Relaxed structures from a DFT study of the reaction O-Hf(C5H5)(NMe2)2* + O3 → O-Hf(C5H5)(NMe2)(NMeCH2-OOOH)* (oxidant's insertion; following O-H* + HfCp(NMe2)3 → O-Hf(C5H5)(NMe2)2* + HNMe2; the grafted Hf is bonded to two O of the surface) on hydroxylated monoclinic HfO2(-111), with 2.3 terminal OH and 2.3 bridging OH per nm²

They can include metastable forms and reference structures, such as a clean host or a free molecule. Learned potentials proposed many of the starting structures, and made any amorphous part.

A slab (C9H28Hf37N2O81), relaxed in r2SCAN+rVV10 with the first 45 atoms held:
157
Lattice="11.8704 0 0 -4.9449 11.0328 0 0 0 27.5" pbc="T T F"
H 5.751 0.775 6.004
H 0.148 4.439 6
H 6.411 8.122 6.001
O 6.536 0.742 6.556
O 0.933 4.409 6.553
O 7.196 8.091 6.554
H 7.313 2.317 6.789
H 1.708 5.995 6.787
H -3.897 9.674 6.787
O 7.827 3.063 7.194
O 2.221 6.74 7.193
O -3.384 10.418 7.194
O 10.59 0.437 7.717
O 4.985 4.115 7.717
O -0.62 7.793 7.717
O 4.18 0.523 7.891
O -1.425 4.201 7.891
O 4.84 7.878 7.891
O 1.743 1.992 8.309
Hf 9.5 2.307 8.263
O 8.008 5.67 8.308
Hf 3.895 5.984 8.263
O 2.403 9.348 8.307
Hf -1.71 9.662 8.263
Hf 6.26 0.164 8.485
O 8.253 0.694 8.528
Hf 3.756 2.563 8.468
Hf 0.655 3.841 8.484
O 2.648 4.372 8.528
Hf -1.849 6.241 8.467
Hf 6.92 7.519 8.484
O -2.957 8.05 8.527
Hf 4.416 9.918 8.467
Hf 0.508 0.409 8.787
Hf 6.774 4.087 8.787
Hf 1.168 7.764 8.787
O 5.817 2.116 9.188
O 0.213 5.793 9.187
O 6.478 9.47 9.187
O -0.556 2.245 9.378
O 5.71 5.923 9.378
O 0.104 9.6 9.378
O 8.502 3.201 9.728
O 2.897 6.879 9.728
O -2.708 10.556 9.728
O 3.691 2.74 10.429
O -1.904 6.443 10.436
O 4.351 10.11 10.429
O 6.602 0.143 10.789
O 1.012 3.817 10.787
O 7.275 7.502 10.802
O 0.202 0.292 10.929
O 6.476 3.99 10.945
O 0.865 7.657 10.944
Hf 5.499 1.97 11.281
Hf -0.107 5.654 11.287
Hf 6.148 9.33 11.289
Hf -0.272 2.266 11.53
O 4.228 0.404 11.648
O -1.374 4.089 11.608
Hf 5.991 5.967 11.606
O 4.883 7.77 11.613
Hf 0.383 9.631 11.599
O 9.621 1.689 11.656
Hf 8.51 3.506 11.744
O 4.017 5.36 11.68
O -1.588 9.02 11.671
Hf -2.687 10.825 11.748
Hf 2.914 7.182 11.755
Hf 8.358 0.132 11.963
Hf 2.761 3.794 11.96
Hf -2.847 7.462 11.99
O 1.775 1.747 12.353
O 8.053 5.483 12.364
O 2.412 9.16 12.358
O 7.23 1.965 12.491
O 1.638 5.639 12.503
O -3.977 9.309 12.506
O 4.562 3.001 12.808
O -1.04 6.661 12.843
O 5.209 10.379 12.819
O -0.284 2.518 13.557
O 5.999 6.227 13.634
O 0.306 9.827 13.655
O 8.815 3.514 13.904
O 3.228 7.217 13.94
O 8.021 0.022 14.039
O 2.389 3.638 14.015
O -2.383 10.794 14.015
O -3.117 7.371 14.108
Hf 1.471 1.665 14.471
Hf 7.717 5.359 14.496
Hf 2.102 9.029 14.485
Hf 4.51 3.225 14.749
Hf 2.045 5.583 14.747
O 6.225 8.757 14.725
O 5.609 1.372 14.804
Hf 7.599 1.928 14.796
O 0.021 5.036 14.77
Hf -1.058 6.817 14.807
Hf -3.707 9.273 14.783
Hf 5.125 10.593 14.777
O 0.222 0.099 14.983
Hf -1.258 3.444 15.014
O 6.529 3.757 14.995
O 0.935 7.4 15.022
O 4.079 5.171 15.246
Hf 4.961 7.196 15.239
Hf -0.612 10.885 15.215
O 9.667 1.579 15.418
O 3.266 1.729 15.476
O 3.886 9.124 15.494
O -2.331 5.317 15.563
O -1.443 8.788 15.681
O 0.429 2.677 16.083
O 6.763 6.351 16.11
O 1.168 10.067 16.106
H 0.996 3.411 16.442
H 1.711 10.812 16.478
H 7.218 7.053 16.604
O 7.377 1.334 16.746
O 1.819 4.881 16.679
O -3.773 8.859 16.754
O 3.84 6.827 17.104
H 8.219 1.276 17.206
H 2.639 4.97 17.179
H 1.56 0.501 17.367
H 1.411 6.944 17.527
O 5.378 8.365 17.464
H 2.758 1.766 17.638
N -1.37 10.838 17.571
H 0.055 5.091 17.675
H 0.769 8.58 17.708
Hf -2.091 8.783 17.671
N -0.65 7.026 17.828
C 2.48 0.745 17.902
H 5.198 1.144 17.929
H -1.726 5.238 17.945
O 4.292 7.826 17.964
C 0.677 7.553 18.067
C -0.747 5.638 18.194
C 4.739 0.248 18.364
H 0.57 10.519 18.412
H 2.271 0.722 18.976
H 6.955 7.87 19.028
H 0.938 7.487 19.129
H -0.548 5.517 19.268
H 4.436 0.501 19.386
C 7.916 8.133 19.441
H 8.98 6.204 19.517
C -2.875 7.272 19.654
H -4.156 10.325 19.672
C -3.541 9.444 19.76
C -1.775 8.05 20.135
C -2.196 9.391 20.197
H -0.82 7.672 20.463
H -1.606 10.221 20.55

A slab (C9H28Hf37N2O81), relaxed in r2SCAN+rVV10 with the first 45 atoms held:
157
Lattice="11.8704 0 0 -4.9449 11.0328 0 0 0 27.5" pbc="T T F"
H 5.751 0.775 6.004
H 0.148 4.439 6
H 6.411 8.122 6.001
O 6.536 0.742 6.556
O 0.933 4.409 6.553
O 7.196 8.091 6.554
H 7.313 2.317 6.789
H 1.708 5.995 6.787
H -3.897 9.674 6.787
O 7.827 3.063 7.194
O 2.221 6.74 7.193
O -3.384 10.418 7.194
O 10.59 0.437 7.717
O 4.985 4.115 7.717
O -0.62 7.793 7.717
O 4.18 0.523 7.891
O -1.425 4.201 7.891
O 4.84 7.878 7.891
O 1.743 1.992 8.309
Hf 9.5 2.307 8.263
O 8.008 5.67 8.308
Hf 3.895 5.984 8.263
O 2.403 9.348 8.307
Hf -1.71 9.662 8.263
Hf 6.26 0.164 8.485
O 8.253 0.694 8.528
Hf 3.756 2.563 8.468
Hf 0.655 3.841 8.484
O 2.648 4.372 8.528
Hf -1.849 6.241 8.467
Hf 6.92 7.519 8.484
O -2.957 8.05 8.527
Hf 4.416 9.918 8.467
Hf 0.508 0.409 8.787
Hf 6.774 4.087 8.787
Hf 1.168 7.764 8.787
O 5.817 2.116 9.188
O 0.213 5.793 9.187
O 6.478 9.47 9.187
O -0.556 2.245 9.378
O 5.71 5.923 9.378
O 0.104 9.6 9.378
O 8.502 3.201 9.728
O 2.897 6.879 9.728
O -2.708 10.556 9.728
O 3.692 2.741 10.43
O -1.902 6.444 10.434
O 4.35 10.11 10.43
O 6.601 0.142 10.792
O 1.013 3.815 10.787
O 7.273 7.504 10.799
O 0.203 0.292 10.93
O 6.476 3.986 10.945
O 0.867 7.66 10.944
Hf 5.497 1.971 11.285
Hf -0.106 5.653 11.287
Hf 6.146 9.33 11.289
Hf -0.271 2.266 11.531
O -1.374 4.088 11.607
Hf 5.993 5.963 11.595
O 4.883 7.77 11.62
Hf 0.382 9.632 11.605
O 4.227 0.405 11.651
O 9.621 1.685 11.658
Hf 8.512 3.502 11.744
O 4.017 5.361 11.676
O -1.589 9.024 11.672
Hf -2.687 10.828 11.749
Hf 2.91 7.183 11.754
Hf 8.356 0.128 11.968
Hf 2.763 3.796 11.962
Hf -2.846 7.463 11.985
O 1.776 1.751 12.355
O 8.062 5.482 12.354
O 2.41 9.16 12.365
O 7.23 1.961 12.496
O 1.638 5.639 12.496
O -3.981 9.311 12.507
O 4.563 3.005 12.816
O -1.037 6.668 12.838
O 5.205 10.372 12.824
O -0.284 2.517 13.557
O 6.002 6.202 13.616
O 0.305 9.827 13.663
O 8.814 3.51 13.903
O 3.211 7.218 13.941
O 8.021 0.014 14.05
O 2.392 3.643 14.021
O -2.384 10.8 14.013
O -3.116 7.373 14.098
Hf 1.47 1.669 14.474
Hf 7.723 5.359 14.488
Hf 2.103 9.035 14.499
O 0.014 5.038 14.746
O 6.222 8.758 14.738
O 5.606 1.375 14.808
Hf 7.597 1.928 14.801
Hf 4.509 3.233 14.762
Hf 2.034 5.582 14.757
Hf -1.061 6.821 14.803
Hf -3.703 9.276 14.775
Hf 5.123 10.588 14.781
O 0.219 0.103 14.979
Hf -1.259 3.446 15.012
O 6.531 3.759 15.003
O 0.928 7.407 15.033
Hf 4.953 7.181 15.195
Hf -0.616 10.89 15.222
O 4.075 5.182 15.273
O 9.666 1.578 15.419
O 3.264 1.732 15.48
O 3.896 9.108 15.529
O -2.327 5.318 15.557
O -1.473 8.793 15.68
O 0.43 2.691 16.083
O 6.794 6.386 16.069
O 1.161 10.072 16.112
H 0.986 3.434 16.442
H 1.702 10.815 16.49
H 7.245 7.09 16.565
O 7.371 1.331 16.748
O 1.789 4.934 16.681
O -3.809 8.874 16.747
H 8.207 1.278 17.22
H 2.576 4.996 17.248
O 4.347 7.194 17.211
H 1.557 0.53 17.367
H 1.39 6.923 17.591
N -1.385 10.836 17.58
H 2.772 1.776 17.658
H 0.018 5.106 17.681
H 0.763 8.576 17.694
Hf -2.128 8.789 17.672
N -0.676 7.044 17.838
C 2.477 0.757 17.91
H -1.763 5.261 17.948
H 5.191 1.124 17.972
O 4.878 6.102 18.017
C 0.652 7.564 18.087
C -0.783 5.655 18.2
C 4.724 0.223 18.388
O 3.98 5.296 18.421
H 0.548 10.487 18.428
H 2.261 0.728 18.982
H 6.854 7.924 18.977
H 0.885 7.536 19.158
H -0.586 5.529 19.274
H 4.415 0.462 19.411
H 8.829 6.204 19.442
C 7.818 8.164 19.398
C -2.998 7.269 19.604
C -3.606 9.457 19.747
H -4.194 10.357 19.673
C -1.884 8.006 20.114
C -2.268 9.359 20.195
H -0.946 7.595 20.451
H -1.66 10.166 20.572

A slab (C9H28Hf37N2O81), relaxed in r2SCAN+rVV10 with the first 45 atoms held:
157
Lattice="11.8704 0 0 -4.9449 11.0328 0 0 0 27.5" pbc="T T F"
H 5.751 0.775 6.004
H 0.148 4.439 6
H 6.411 8.122 6.001
O 6.536 0.742 6.556
O 0.933 4.409 6.553
O 7.196 8.091 6.554
H 7.313 2.317 6.789
H 1.708 5.995 6.787
H -3.897 9.674 6.787
O 7.827 3.063 7.194
O 2.221 6.74 7.193
O -3.384 10.418 7.194
O 10.59 0.437 7.717
O 4.985 4.115 7.717
O -0.62 7.793 7.717
O 4.18 0.523 7.891
O -1.425 4.201 7.891
O 4.84 7.878 7.891
O 1.743 1.992 8.309
Hf 9.5 2.307 8.263
O 8.008 5.67 8.308
Hf 3.895 5.984 8.263
O 2.403 9.348 8.307
Hf -1.71 9.662 8.263
Hf 6.26 0.164 8.485
O 8.253 0.694 8.528
Hf 3.756 2.563 8.468
Hf 0.655 3.841 8.484
O 2.648 4.372 8.528
Hf -1.849 6.241 8.467
Hf 6.92 7.519 8.484
O -2.957 8.05 8.527
Hf 4.416 9.918 8.467
Hf 0.508 0.409 8.787
Hf 6.774 4.087 8.787
Hf 1.168 7.764 8.787
O 5.817 2.116 9.188
O 0.213 5.793 9.187
O 6.478 9.47 9.187
O -0.556 2.245 9.378
O 5.71 5.923 9.378
O 0.104 9.6 9.378
O 8.502 3.201 9.728
O 2.897 6.879 9.728
O -2.708 10.556 9.728
O 3.691 2.742 10.429
O -1.902 6.445 10.435
O 4.351 10.111 10.429
O 6.601 0.143 10.791
O 1.013 3.816 10.787
O 7.275 7.504 10.8
O 0.203 0.292 10.93
O 6.476 3.988 10.944
O 0.866 7.66 10.945
Hf 5.497 1.97 11.282
Hf -0.106 5.653 11.288
Hf 6.147 9.329 11.288
Hf -0.271 2.266 11.532
O 4.227 0.403 11.649
O -1.374 4.088 11.606
Hf 5.992 5.964 11.595
O 4.882 7.77 11.615
Hf 0.382 9.632 11.605
O 9.623 1.687 11.661
Hf 8.511 3.504 11.746
O 4.015 5.361 11.677
O -1.589 9.021 11.676
Hf -2.687 10.826 11.75
Hf 2.909 7.183 11.752
Hf 8.356 0.13 11.965
Hf 2.761 3.797 11.964
Hf -2.846 7.46 11.99
O 1.775 1.749 12.355
O 8.059 5.483 12.36
O 2.412 9.163 12.362
O 7.23 1.964 12.493
O 1.636 5.639 12.501
O -3.982 9.309 12.511
O 4.561 3 12.81
O -1.038 6.659 12.845
O 5.208 10.371 12.821
O -0.282 2.525 13.559
O 6.001 6.21 13.614
O 0.309 9.828 13.663
O 8.815 3.513 13.906
O 3.213 7.222 13.931
O 8.024 0.021 14.045
O 2.388 3.641 14.022
O -2.379 10.8 14.013
O -3.117 7.374 14.104
Hf 1.475 1.67 14.473
Hf 7.715 5.364 14.496
Hf 2.108 9.039 14.496
O 5.609 1.372 14.805
Hf 7.599 1.931 14.801
Hf 4.511 3.224 14.753
O 0.024 5.041 14.782
Hf 2.041 5.587 14.765
Hf -1.058 6.822 14.81
O 6.225 8.76 14.757
Hf -3.701 9.277 14.778
Hf 5.13 10.598 14.775
O 0.225 0.105 14.977
Hf -1.259 3.448 15.016
O 6.531 3.759 15.003
O 0.934 7.41 15.027
O 4.084 5.172 15.235
Hf 4.936 7.183 15.188
Hf -0.613 10.887 15.224
O 9.669 1.583 15.423
O 3.267 1.728 15.484
O 3.908 9.123 15.514
O -2.331 5.32 15.558
O -1.468 8.793 15.681
O 0.433 2.683 16.088
O 6.773 6.392 16.089
O 1.168 10.071 16.111
H 0.998 3.408 16.459
H 1.708 10.815 16.49
H 7.246 7.105 16.553
O 7.372 1.335 16.748
O 1.839 4.922 16.701
O -3.803 8.868 16.752
O 4.039 6.874 17.073
H 8.206 1.281 17.223
H 2.656 5.059 17.198
H 1.565 0.512 17.372
H 1.381 6.932 17.567
N -1.373 10.827 17.582
H 2.773 1.763 17.66
H 0.029 5.09 17.686
H 0.736 8.575 17.696
Hf -2.121 8.779 17.675
N -0.685 7.024 17.825
C 2.485 0.743 17.914
H -1.755 5.231 17.935
H 5.196 1.122 17.974
O 4.068 8.049 17.995
C 0.638 7.556 18.076
C -0.781 5.635 18.193
C 4.735 0.218 18.39
H 0.563 10.486 18.427
H 2.27 0.713 18.987
H 6.867 7.9 19.001
H 0.883 7.515 19.143
O 3.62 7.747 19.132
H -0.593 5.518 19.27
H 4.426 0.452 19.414
C 7.835 8.146 19.41
H 8.854 6.191 19.452
C -2.977 7.256 19.612
H -4.187 10.338 19.687
C -3.594 9.441 19.756
C -1.863 7.998 20.115
C -2.252 9.349 20.197
H -0.921 7.592 20.446
H -1.646 10.158 20.572

A slab (C9H28Hf37N2O81), relaxed in r2SCAN+rVV10 with the first 45 atoms held:
157
Lattice="11.8704 0 0 -4.9449 11.0328 0 0 0 27.5" pbc="T T F"
H 5.751 0.775 6.004
H 0.148 4.439 6
H 6.411 8.122 6.001
O 6.536 0.742 6.556
O 0.933 4.409 6.553
O 7.196 8.091 6.554
H 7.313 2.317 6.789
H 1.708 5.995 6.787
H -3.897 9.674 6.787
O 7.827 3.063 7.194
O 2.221 6.74 7.193
O -3.384 10.418 7.194
O 10.59 0.437 7.717
O 4.985 4.115 7.717
O -0.62 7.793 7.717
O 4.18 0.523 7.891
O -1.425 4.201 7.891
O 4.84 7.878 7.891
O 1.743 1.992 8.309
Hf 9.5 2.307 8.263
O 8.008 5.67 8.308
Hf 3.895 5.984 8.263
O 2.403 9.348 8.307
Hf -1.71 9.662 8.263
Hf 6.26 0.164 8.485
O 8.253 0.694 8.528
Hf 3.756 2.563 8.468
Hf 0.655 3.841 8.484
O 2.648 4.372 8.528
Hf -1.849 6.241 8.467
Hf 6.92 7.519 8.484
O -2.957 8.05 8.527
Hf 4.416 9.918 8.467
Hf 0.508 0.409 8.787
Hf 6.774 4.087 8.787
Hf 1.168 7.764 8.787
O 5.817 2.116 9.188
O 0.213 5.793 9.187
O 6.478 9.47 9.187
O -0.556 2.245 9.378
O 5.71 5.923 9.378
O 0.104 9.6 9.378
O 8.502 3.201 9.728
O 2.897 6.879 9.728
O -2.708 10.556 9.728
O 3.69 2.766 10.436
O -1.902 6.448 10.444
O 4.359 10.121 10.43
O 6.601 0.149 10.787
O 1.017 3.827 10.806
O 7.287 7.503 10.796
O 0.206 0.292 10.94
O 6.48 3.99 10.944
O 0.867 7.65 10.944
Hf 5.465 1.996 11.327
Hf -0.118 5.659 11.324
Hf 6.155 9.327 11.292
Hf -0.262 2.283 11.531
Hf 6.005 5.966 11.538
Hf 0.389 9.631 11.541
O 4.219 0.403 11.639
O -1.383 4.087 11.604
O 4.877 7.778 11.601
O 9.625 1.684 11.66
Hf 8.513 3.495 11.747
O 4.024 5.372 11.685
Hf 2.902 7.175 11.743
O -1.588 9.023 11.661
Hf -2.7 10.831 11.746
Hf 8.356 0.128 11.962
Hf 2.792 3.786 12.019
Hf -2.807 7.45 12.028
O 2.413 9.168 12.344
O 1.766 1.776 12.361
O 8.05 5.481 12.38
O 7.234 1.949 12.498
O 1.64 5.625 12.537
O -3.983 9.285 12.524
O 5.204 10.373 12.837
O 4.536 2.99 12.869
O -1.049 6.64 12.899
O -0.292 2.547 13.565
O 6.016 6.279 13.557
O 0.32 9.821 13.593
O 8.802 3.491 13.895
O 3.183 7.253 13.898
O -2.415 10.811 13.904
O 2.411 3.65 14.122
O 3.074 11.024 14.068
O -3.09 7.389 14.178
Hf 1.459 1.676 14.478
Hf 7.714 5.35 14.496
Hf 2.115 9.047 14.484
O 5.593 1.405 14.74
O 6.234 8.782 14.708
Hf 7.567 1.942 14.777
O -0.015 5.067 14.845
Hf 1.997 5.616 14.779
Hf -3.678 9.31 14.78
Hf 5.121 10.583 14.795
O 0.22 0.11 15.023
Hf 4.466 3.243 14.98
Hf -1.28 3.432 15.035
O 6.511 3.792 14.968
Hf -1.098 6.815 14.983
Hf 4.985 7.175 15.002
O 0.908 7.454 15.019
Hf -0.597 10.881 15.017
O 4.061 5.33 15.311
O 9.652 1.568 15.426
O 3.213 1.587 15.515
O 9.476 5.252 15.543
O 3.911 9.04 15.576
O -1.582 9.099 15.76
O 0.422 2.69 16.097
O 6.659 6.413 16.088
O 1.105 10.116 16.072
H 0.961 3.451 16.449
H 1.638 10.875 16.446
H 7.163 7.165 16.474
O 7.319 1.322 16.719
O 1.831 4.934 16.709
O -3.904 8.726 16.734
O 4.515 3.121 17.089
H 2.674 4.727 17.133
H 8.142 1.274 17.213
N -1.008 6.968 17.364
H 0.363 8.61 17.367
H 1.107 7.042 17.567
H 1.446 0.609 17.722
H -0.294 5.004 17.653
H 2.78 1.798 17.849
O 5.469 4.039 17.761
C 0.227 7.631 17.839
Hf -2.279 8.723 17.75
H 5.021 1.056 17.946
H -2.057 5.2 17.856
C -1.087 5.658 18.031
N -1.592 10.847 18.152
C 2.364 0.869 18.25
C 4.643 0.26 18.612
H 0.415 10.476 18.655
H 0.235 7.731 18.933
O 5.344 3.992 19.013
H 6.725 7.836 18.961
H -0.927 5.753 19.111
H 2.132 1.044 19.309
C 7.667 8.106 19.412
H 8.699 6.151 19.537
H 4.551 0.746 19.592
H -4.374 10.301 19.626
C -3.143 7.218 19.682
C -3.786 9.403 19.739
C -2.066 7.968 20.215
C -2.461 9.32 20.255
H -1.129 7.573 20.572
H -1.882 10.135 20.661

A slab (C9H28Hf37N2O81), relaxed in r2SCAN+rVV10 with the first 45 atoms held:
157
Lattice="11.8704 0 0 -4.9449 11.0328 0 0 0 27.5" pbc="T T F"
H 5.751 0.775 6.004
H 0.148 4.439 6
H 6.411 8.122 6.001
O 6.536 0.742 6.556
O 0.933 4.409 6.553
O 7.196 8.091 6.554
H 7.313 2.317 6.789
H 1.708 5.995 6.787
H -3.897 9.674 6.787
O 7.827 3.063 7.194
O 2.221 6.74 7.193
O -3.384 10.418 7.194
O 10.59 0.437 7.717
O 4.985 4.115 7.717
O -0.62 7.793 7.717
O 4.18 0.523 7.891
O -1.425 4.201 7.891
O 4.84 7.878 7.891
O 1.743 1.992 8.309
Hf 9.5 2.307 8.263
O 8.008 5.67 8.308
Hf 3.895 5.984 8.263
O 2.403 9.348 8.307
Hf -1.71 9.662 8.263
Hf 6.26 0.164 8.485
O 8.253 0.694 8.528
Hf 3.756 2.563 8.468
Hf 0.655 3.841 8.484
O 2.648 4.372 8.528
Hf -1.849 6.241 8.467
Hf 6.92 7.519 8.484
O -2.957 8.05 8.527
Hf 4.416 9.918 8.467
Hf 0.508 0.409 8.787
Hf 6.774 4.087 8.787
Hf 1.168 7.764 8.787
O 5.817 2.116 9.188
O 0.213 5.793 9.187
O 6.478 9.47 9.187
O -0.556 2.245 9.378
O 5.71 5.923 9.378
O 0.104 9.6 9.378
O 8.502 3.201 9.728
O 2.897 6.879 9.728
O -2.708 10.556 9.728
O 3.696 2.754 10.43
O -1.906 6.455 10.441
O 4.36 10.118 10.431
O 6.607 0.144 10.789
O 1.008 3.828 10.79
O 7.285 7.502 10.801
O 0.206 0.294 10.937
O 6.474 3.982 10.936
O 0.867 7.662 10.951
Hf 5.495 1.969 11.285
Hf -0.131 5.671 11.322
Hf 6.159 9.328 11.292
Hf -0.27 2.276 11.528
Hf 6 5.963 11.536
O 4.226 0.411 11.632
O -1.387 4.085 11.595
O 4.882 7.773 11.607
Hf 0.385 9.638 11.612
O 9.625 1.681 11.667
Hf 8.511 3.492 11.747
O 4.015 5.366 11.665
Hf 2.9 7.184 11.744
O -1.58 9.026 11.693
Hf -2.685 10.835 11.751
Hf 8.36 0.122 11.972
Hf 2.757 3.805 11.96
Hf -2.814 7.45 12.026
O 1.778 1.775 12.344
O 8.04 5.471 12.364
O 2.423 9.165 12.359
O 7.226 1.946 12.5
O 1.627 5.637 12.514
O -3.962 9.304 12.51
O 4.565 3.015 12.822
O 5.206 10.365 12.83
O -1.06 6.631 12.901
O -0.266 2.568 13.552
O 5.985 6.22 13.564
O 0.335 9.873 13.656
O 8.803 3.489 13.893
O 3.204 7.205 13.898
O 2.421 3.683 14.038
O -2.378 10.857 13.982
O -3.151 7.347 14.142
O 3.096 11.031 14.074
Hf 1.475 1.679 14.462
Hf 7.731 5.351 14.486
Hf 2.099 9.048 14.492
O 6.243 8.754 14.687
O 5.6 1.416 14.821
Hf 7.596 1.927 14.801
Hf 4.513 3.247 14.766
Hf 1.99 5.608 14.759
Hf -3.653 9.297 14.769
Hf 5.138 10.566 14.79
O 0.013 5.057 14.877
O 0.225 0.106 14.959
Hf -1.267 3.439 15.026
O 6.521 3.784 14.997
Hf -1.111 6.852 14.987
Hf 4.994 7.166 15.011
O 0.924 7.436 14.994
Hf -0.633 10.904 15.246
O 9.682 1.568 15.407
O 4.075 5.264 15.382
O 3.261 1.758 15.48
O 9.486 5.253 15.534
O -1.542 8.913 15.593
O 3.927 9.018 15.562
O 0.434 2.659 16.077
O 6.675 6.41 16.096
O 1.189 10.101 16.084
H 0.994 3.378 16.446
H 7.184 7.159 16.478
H 1.714 10.835 16.496
O 1.899 4.933 16.746
O -3.845 8.802 16.699
O 7.385 1.372 16.751
H 2.824 4.903 17.023
H 8.205 1.342 17.252
H 0.354 8.594 17.33
H 1.633 0.563 17.369
N -0.971 6.941 17.362
H -0.444 4.901 17.461
H 1.159 7.065 17.542
N -1.323 10.819 17.568
H 2.871 1.779 17.677
Hf -2.198 8.757 17.727
C 0.261 7.62 17.821
C 2.559 0.76 17.915
H -2.134 5.279 17.857
H 5.266 1.074 18.022
C -1.105 5.617 17.968
H 1.349 4.375 18.259
C 4.786 0.163 18.401
H 0.595 10.413 18.419
H 0.279 7.744 18.906
H 6.83 7.888 18.93
H 2.335 0.728 18.984
O 1.037 4.146 19.173
H 4.475 0.365 19.43
O -0.855 5.507 19.353
C 7.767 8.189 19.372
H -4.309 10.394 19.467
O 0.592 5.411 19.602
H 8.832 6.263 19.636
C -3.708 9.514 19.635
C -3.034 7.338 19.699
C -1.976 8.135 20.207
C -2.395 9.478 20.169
H -1.828 10.324 20.521
H -1.04 7.762 20.587

A slab (C9H28Hf37N2O81), relaxed in r2SCAN+rVV10 with the first 45 atoms held:
157
Lattice="11.8704 0 0 -4.9449 11.0328 0 0 0 27.5" pbc="T T F"
H 5.751 0.775 6.004
H 0.148 4.439 6
H 6.411 8.122 6.001
O 6.536 0.742 6.556
O 0.933 4.409 6.553
O 7.196 8.091 6.554
H 7.313 2.317 6.789
H 1.708 5.995 6.787
H -3.897 9.674 6.787
O 7.827 3.063 7.194
O 2.221 6.74 7.193
O -3.384 10.418 7.194
O 10.59 0.437 7.717
O 4.985 4.115 7.717
O -0.62 7.793 7.717
O 4.18 0.523 7.891
O -1.425 4.201 7.891
O 4.84 7.878 7.891
O 1.743 1.992 8.309
Hf 9.5 2.307 8.263
O 8.008 5.67 8.308
Hf 3.895 5.984 8.263
O 2.403 9.348 8.307
Hf -1.71 9.662 8.263
Hf 6.26 0.164 8.485
O 8.253 0.694 8.528
Hf 3.756 2.563 8.468
Hf 0.655 3.841 8.484
O 2.648 4.372 8.528
Hf -1.849 6.241 8.467
Hf 6.92 7.519 8.484
O -2.957 8.05 8.527
Hf 4.416 9.918 8.467
Hf 0.508 0.409 8.787
Hf 6.774 4.087 8.787
Hf 1.168 7.764 8.787
O 5.817 2.116 9.188
O 0.213 5.793 9.187
O 6.478 9.47 9.187
O -0.556 2.245 9.378
O 5.71 5.923 9.378
O 0.104 9.6 9.378
O 8.502 3.201 9.728
O 2.897 6.879 9.728
O -2.708 10.556 9.728
O 3.697 2.76 10.437
O -1.904 6.45 10.437
O 4.359 10.118 10.43
O 6.601 0.15 10.796
O 1.016 3.822 10.799
O 7.285 7.508 10.793
O 0.206 0.291 10.938
O 6.473 3.98 10.94
O 0.866 7.663 10.948
Hf 5.477 1.984 11.308
Hf -0.12 5.668 11.319
Hf 6.16 9.326 11.291
Hf -0.266 2.277 11.528
Hf 6 5.965 11.534
O 4.219 0.41 11.636
O -1.382 4.085 11.591
O 4.879 7.776 11.593
Hf 0.383 9.641 11.606
O 9.622 1.677 11.659
Hf 8.517 3.498 11.737
O 4.022 5.367 11.676
Hf 2.901 7.183 11.743
O -1.584 9.03 11.685
Hf -2.691 10.833 11.754
Hf 8.36 0.115 11.961
Hf 2.774 3.799 11.99
Hf -2.812 7.452 12.011
O 1.772 1.771 12.354
O 8.041 5.476 12.35
O 2.415 9.166 12.357
O 7.233 1.946 12.505
O 1.637 5.637 12.508
O -3.973 9.299 12.522
O 5.204 10.359 12.836
O 4.556 2.997 12.869
O -1.054 6.644 12.882
O -0.289 2.537 13.557
O 5.996 6.264 13.552
O 0.333 9.876 13.656
O 8.829 3.495 13.869
O 3.199 7.227 13.898
O -2.399 10.838 13.976
O 2.407 3.679 14.061
O -3.138 7.352 14.122
O 3.084 11.022 14.073
Hf 1.457 1.679 14.464
Hf 7.728 5.363 14.47
Hf 2.094 9.045 14.492
Hf 7.606 1.937 14.716
O 6.239 8.761 14.723
O 5.615 1.4 14.843
O -0.005 5.059 14.807
Hf 1.992 5.609 14.764
Hf -3.663 9.273 14.774
Hf 5.132 10.566 14.794
Hf 4.498 3.258 14.873
O 6.536 3.78 14.884
O 0.221 0.092 15.004
Hf -1.267 3.456 15.023
Hf -1.108 6.846 14.961
Hf 4.989 7.16 15.015
O 0.917 7.442 14.987
Hf -0.65 10.916 15.214
O 9.641 1.565 15.414
O 4.063 5.289 15.359
O 3.241 1.733 15.46
O 9.48 5.262 15.526
O -1.537 8.92 15.605
O 3.914 9.029 15.574
O 0.421 2.699 16.077
O 6.669 6.382 16.077
O 1.153 10.088 16.129
H 0.966 3.447 16.444
H 7.196 7.129 16.459
H 1.701 10.802 16.507
O 1.809 4.939 16.699
O -3.81 8.597 16.69
O 7.346 1.576 16.778
H 6.242 2.581 17.069
O 5.431 3.204 17.127
H 2.002 1.399 17.21
H 2.639 4.84 17.175
H 8.172 1.614 17.269
N -0.915 6.915 17.333
H -3.639 10.825 17.3
H -0.361 4.874 17.408
H 1.203 7.226 17.364
N -1.502 10.874 17.504
H 0.284 8.67 17.607
C 2.084 0.44 17.702
Hf -2.151 8.699 17.701
C 0.292 7.588 17.84
H -2.039 5.22 17.915
C -1.011 5.577 17.935
H 5.381 0.59 17.959
C 4.36 0.6 18.343
O 3.893 1.98 18.371
O 4.95 2.896 18.463
H 1.865 0.605 18.758
H 0.395 7.453 18.922
H -0.652 5.589 18.969
H 7.265 7.177 19.041
H 7.242 9.836 19.326
H 4.366 0.254 19.385
C 8.068 7.779 19.439
C -3.811 9.181 19.584
H -2.25 6.277 19.902
C -2.545 7.309 19.86
C -2.555 9.574 20.097
C -1.764 8.418 20.259
H -2.26 10.577 20.357
H -0.76 8.388 20.656
